Relaxed surfaces of SiFe3 (I4/mmm)

Miller indices refer to the conventional cell with roughly a = 3.6 Å, c = 13.9 Å. A slab's termination, or an adsorbate's site, needn't be the most stable one. Unless it was free, the lattice is the bulk crystal's, which may come from another functional.

A (114) slab with C added as an adsorbate (1 C, 24 Fe and 8 Si atoms, net moment 52.2 μB), relaxed in RPBE with the first 16 atoms held:
33
Lattice="5.0761 0 0 2.5381 8.9233 0 0 0 20.4713" pbc="T T F"
Si 2.538 1.703 5.781
Fe 2.538 6.202 5.837
Si 5.076 6.161 5.823
Fe 5.076 1.699 5.876
Fe 1.283 3.942 5.933
Fe 3.794 3.943 5.933
Fe 3.822 8.405 5.931
Fe 6.33 8.405 5.93
Fe 1.264 2.437 7.927
Fe 3.812 2.437 7.927
Fe 5.076 4.646 7.946
Fe 3.818 6.889 7.928
Fe 6.335 6.889 7.928
Fe 2.538 0.247 7.986
Si 5.076 0.174 7.953
Si 2.538 4.725 7.984
Fe 2.54 3.163 9.945
Si 5.079 3.273 10.046
Fe 3.796 5.455 10.043
Fe 6.361 5.455 10.044
Si 5.079 7.596 10.002
Fe 2.541 7.692 10.01
Fe 1.257 0.984 10.053
Fe 3.823 0.984 10.052
Fe 3.825 8.39 12.04
Fe 6.335 8.39 12.04
Si 2.541 1.729 12.1
Fe 1.369 3.938 12.068
Fe 3.714 3.94 12.067
Si 2.542 6.174 12.098
Fe 5.079 1.77 12.177
Fe 5.08 6.074 12.229
C 5.079 3.914 13.137

A (114) slab with O added as an adsorbate (24 Fe, 1 O and 8 Si atoms, net moment 53.1 μB), relaxed in RPBE with the first 16 atoms held:
33
Lattice="5.0761 0 0 2.5381 8.9233 0 0 0 20.4713" pbc="T T F"
Si 2.538 1.703 5.781
Fe 2.538 6.202 5.837
Si 5.076 6.161 5.823
Fe 5.076 1.699 5.876
Fe 1.282 3.943 5.933
Fe 3.794 3.943 5.933
Fe 3.822 8.405 5.931
Fe 6.33 8.405 5.931
Fe 1.264 2.437 7.927
Fe 3.812 2.437 7.927
Fe 5.076 4.646 7.946
Fe 3.817 6.889 7.928
Fe 6.335 6.889 7.928
Fe 2.538 0.247 7.986
Si 5.076 0.174 7.953
Si 2.538 4.725 7.984
Fe 2.54 3.169 9.972
Si 5.079 3.236 10.016
Fe 3.81 5.449 10.024
Fe 6.347 5.45 10.024
Si 5.077 7.614 10.004
Fe 1.268 0.971 10.051
Fe 3.811 0.971 10.051
Fe 2.539 7.715 10.064
Fe 1.264 3.957 12.024
Fe 3.817 3.956 12.022
Si 2.541 6.126 12.036
Fe 5.078 1.697 12.097
Si 2.539 1.792 12.128
Fe 3.808 8.407 12.126
Fe 6.347 8.407 12.126
Fe 5.079 6.196 12.169
O 5.078 7.68 13.31

A (114) slab with O added as an adsorbate (24 Fe, 1 O and 8 Si atoms, net moment 54.3 μB), relaxed in RPBE with the first 16 atoms held:
33
Lattice="5.0761 0 0 2.5381 8.9233 0 0 0 20.4713" pbc="T T F"
Si 2.538 1.703 5.781
Fe 2.538 6.202 5.837
Si 5.076 6.161 5.823
Fe 5.076 1.699 5.876
Fe 1.283 3.942 5.933
Fe 3.794 3.943 5.933
Fe 3.822 8.405 5.931
Fe 6.33 8.405 5.93
Fe 1.264 2.437 7.927
Fe 3.812 2.437 7.927
Fe 5.076 4.646 7.946
Fe 3.818 6.889 7.928
Fe 6.335 6.889 7.928
Fe 2.538 0.247 7.986
Si 5.076 0.174 7.953
Si 2.538 4.725 7.984
Fe 2.54 3.18 9.947
Si 5.079 3.237 10.034
Fe 3.802 5.442 10.011
Fe 6.354 5.443 10.012
Si 5.076 7.616 10.025
Fe 1.265 0.981 10.053
Fe 3.816 0.981 10.052
Fe 2.539 7.693 10.068
Fe 1.272 3.962 12.028
Fe 3.811 3.961 12.027
Si 2.541 1.836 12.074
Fe 5.079 1.766 12.149
Si 2.541 6.105 12.097
Fe 5.079 6.172 12.112
Fe 3.856 8.411 12.117
Fe 6.296 8.412 12.115
O 5.076 0.206 13.253

A (114) slab (24 Fe and 8 Si atoms, net moment 54.5 μB), relaxed in RPBE with the first 16 atoms held:
32
Lattice="5.0761 0 0 2.5381 8.9233 0 0 0 20.4713" pbc="T T F"
Si 2.538 1.703 5.781
Fe 2.538 6.202 5.837
Si 5.076 6.161 5.823
Fe 5.076 1.699 5.876
Fe 1.282 3.943 5.933
Fe 3.794 3.943 5.933
Fe 3.822 8.405 5.931
Fe 6.33 8.405 5.931
Fe 1.264 2.437 7.927
Fe 3.812 2.437 7.927
Fe 5.076 4.646 7.946
Fe 3.817 6.889 7.928
Fe 6.335 6.889 7.928
Fe 2.538 0.247 7.986
Si 5.076 0.174 7.953
Si 2.538 4.725 7.984
Fe 1.266 0.974 10.045
Fe 3.815 0.973 10.045
Fe 2.541 3.164 9.984
Si 5.08 3.238 10.016
Fe 3.799 5.444 10.042
Fe 6.359 5.446 10.043
Si 5.079 7.61 9.986
Fe 2.541 7.687 10.024
Fe 1.287 3.932 12.039
Fe 3.798 3.932 12.039
Fe 3.823 8.393 12.039
Fe 6.337 8.392 12.04
Fe 5.079 1.716 12.097
Fe 5.081 6.138 12.135
Si 2.543 6.174 12.146
Si 2.541 1.711 12.187
